Relaxed structures: Pmn21 Cu2HgSiSe4(010) on Pmn21 Cu3PSe4(010)

1 cell of Cu2HgSiSe4(010) on 1 of Cu3PSe4(010), with [001] along [001]; the film is strained by −3.3% and −4.6% in the plane and +4.4% along its normal. The learned potential PET-MAD placed the film on the substrate, for up to three pairs of terminations. DFT then relaxed up to 6 Å on each side of the interface, with the rest of the substrate held and the rest of the film rigid, and the same atoms of each slab alone.

The interface (40 Cu, 8 Hg, 8 P, 64 Se and 8 Si atoms), relaxed in r2SCAN+rVV10:
128
Lattice="6.3565 0 0 0 7.6379 0 0 0 67.2" pbc="T T F"
Se 5.695 2.011 7.157
Se 5.686 5.642 7.164
Cu 3.594 1.846 8.085
Se 2.315 3.816 8.057
Cu 3.582 5.785 8.086
P 0.046 3.826 8.292
Cu 6.117 0.007 8.449
Se 2.298 -0.001 8.65
Cu 3.202 3.82 10.309
Se 5.607 3.821 10.429
P 3.193 0.001 10.708
Se 5.462 -0.001 10.743
Cu 0.087 1.963 11.638
Cu 0.087 5.675 11.642
Se 2.456 1.857 11.731
Se 2.456 5.781 11.731
Se 5.634 1.962 13.889
Se 5.634 5.676 13.889
Cu 3.27 1.874 13.989
Cu 3.27 5.764 13.989
Se 2.288 3.819 14.934
P 0.021 3.819 14.979
Cu 0.001 0 15.113
Se 2.4 0 15.172
Cu 3.18 3.819 17.146
Se 5.578 3.819 17.087
P 3.2 0 17.28
Se 5.466 0 17.325
Cu 0.092 1.945 18.27
Cu 0.092 5.693 18.27
Se 2.456 1.857 18.37
Se 2.456 5.781 18.37
Se 5.634 1.962 20.528
Se 5.634 5.676 20.528
Cu 3.27 1.874 20.628
Cu 3.27 5.764 20.628
P 0.021 3.819 21.618
Se 2.288 3.819 21.573
Cu 0.001 0 21.752
Se 2.4 0 21.811
Se 5.578 3.819 23.726
Cu 3.18 3.819 23.785
P 3.2 0 23.919
Se 5.466 0 23.964
Cu 0.092 1.945 24.909
Cu 0.092 5.693 24.909
Se 2.456 1.857 25.009
Se 2.456 5.781 25.009
Se 5.637 1.956 27.162
Se 5.636 5.672 27.161
Cu 3.272 1.881 27.26
Cu 3.271 5.747 27.26
Se 2.301 3.814 28.231
P 0.029 3.814 28.253
Cu 0.014 7.632 28.359
Se 2.407 7.633 28.424
Cu 3.188 3.813 30.45
Se 5.583 3.812 30.366
P 3.212 7.631 30.531
Se 5.477 7.631 30.568
Cu 0.11 1.928 31.506
Cu 0.11 5.695 31.507
Se 2.461 1.839 31.643
Se 2.46 5.785 31.643
Se 5.623 2.024 33.768
Se 5.623 5.595 33.769
Cu 3.26 1.829 33.876
Cu 3.26 5.787 33.875
Se 2.333 3.808 34.774
Si 0.056 3.809 34.941
Hg 0.064 7.629 35.269
Se 2.684 7.627 35.297
Hg 3.22 3.812 37.244
Se 5.846 3.812 37.163
Si 3.239 7.63 37.518
Se 5.507 7.63 37.717
Cu 0.099 1.981 38.56
Cu 0.099 5.642 38.56
Se 2.441 1.754 38.721
Se 2.441 5.869 38.721
Se 5.616 2.05 40.806
Se 5.621 5.577 40.808
Cu 3.273 1.833 40.977
Cu 3.279 5.787 40.973
Se 2.32 3.811 41.841
Si 0.053 3.812 42.011
Hg 0.055 7.635 42.288
Se 2.679 7.628 42.359
Se 5.861 3.809 44.237
Hg 3.237 3.812 44.31
Si 3.231 7.63 44.583
Se 5.498 7.63 44.755
Cu 0.099 1.965 45.623
Cu 0.098 5.654 45.621
Se 2.441 1.754 45.788
Se 2.441 5.869 45.789
Se 5.616 2.05 47.873
Se 5.621 5.577 47.876
Cu 3.273 1.833 48.045
Cu 3.279 5.787 48.041
Se 2.32 3.811 48.909
Si 0.053 3.812 49.079
Hg 0.055 7.635 49.356
Se 2.679 7.628 49.427
Se 5.861 3.809 51.305
Hg 3.237 3.812 51.379
Si 3.231 7.63 51.651
Se 5.498 7.63 51.823
Cu 0.099 1.965 52.69
Cu 0.098 5.654 52.689
Se 2.441 1.754 52.856
Se 2.441 5.869 52.857
Se 5.616 2.05 54.941
Se 5.621 5.577 54.944
Cu 3.273 1.833 55.113
Cu 3.279 5.787 55.109
Se 2.316 3.811 55.948
Si 0.047 3.811 56.094
Hg 0.049 7.63 56.546
Se 2.708 7.631 56.55
Se 5.671 3.805 58.235
Hg 2.915 3.82 58.479
Si 3.263 7.632 58.798
Cu 0.447 1.952 59.03
Cu 0.457 5.65 59.028
Se 5.534 7.62 59.101
Se 2.518 1.74 60.046
Se 2.517 5.89 60.054

The strained slab of Pmn21 Cu2HgSiSe4(010) alone (16 Cu, 8 Hg, 32 Se and 8 Si atoms), relaxed in r2SCAN+rVV10:
64
Lattice="6.3565 0 0 0 7.6379 0 0 0 40.32" pbc="T T F"
Se 5.675 2.061 6.947
Se 5.675 5.574 6.955
Cu 3.599 1.877 7.948
Se 2.315 3.805 7.889
Cu 3.595 5.732 7.953
Si 0.041 3.816 8.2
Hg 6.153 0.003 8.506
Se 2.529 7.627 8.741
Se 5.846 3.81 10.443
Hg 3.183 3.813 10.456
Si 3.241 7.631 10.89
Se 5.511 7.629 11.038
Cu 0.092 1.994 11.871
Cu 0.091 5.625 11.871
Se 2.439 1.755 12.047
Se 2.439 5.869 12.047
Se 5.614 2.051 14.132
Se 5.618 5.577 14.135
Cu 3.271 1.834 14.304
Cu 3.276 5.787 14.3
Se 2.318 3.812 15.168
Si 0.05 3.812 15.338
Hg 0.052 7.635 15.615
Se 2.676 7.628 15.685
Hg 3.235 3.813 17.637
Se 5.858 3.81 17.564
Si 3.228 7.631 17.91
Se 5.496 7.63 18.082
Cu 0.097 1.966 18.949
Cu 0.095 5.654 18.947
Se 2.439 1.755 19.115
Se 2.439 5.869 19.116
Se 5.614 2.051 21.2
Se 5.618 5.577 21.203
Cu 3.271 1.834 21.372
Cu 3.276 5.787 21.368
Se 2.318 3.812 22.235
Si 0.05 3.812 22.406
Hg 0.052 7.635 22.683
Se 2.676 7.628 22.753
Se 5.858 3.81 24.632
Hg 3.235 3.813 24.705
Si 3.228 7.631 24.978
Se 5.496 7.63 25.15
Cu 0.097 1.966 26.017
Cu 0.095 5.654 26.015
Se 2.439 1.755 26.183
Se 2.439 5.869 26.183
Se 5.614 2.051 28.268
Se 5.618 5.577 28.271
Cu 3.271 1.834 28.44
Cu 3.276 5.787 28.436
Se 2.313 3.812 29.275
Si 0.045 3.812 29.421
Hg 0.047 7.631 29.872
Se 2.705 7.631 29.877
Se 5.669 3.805 31.561
Hg 2.913 3.82 31.806
Si 3.261 7.633 32.125
Cu 0.444 1.953 32.357
Cu 0.454 5.65 32.355
Se 5.532 7.621 32.428
Se 2.515 1.741 33.373
Se 2.515 5.891 33.381
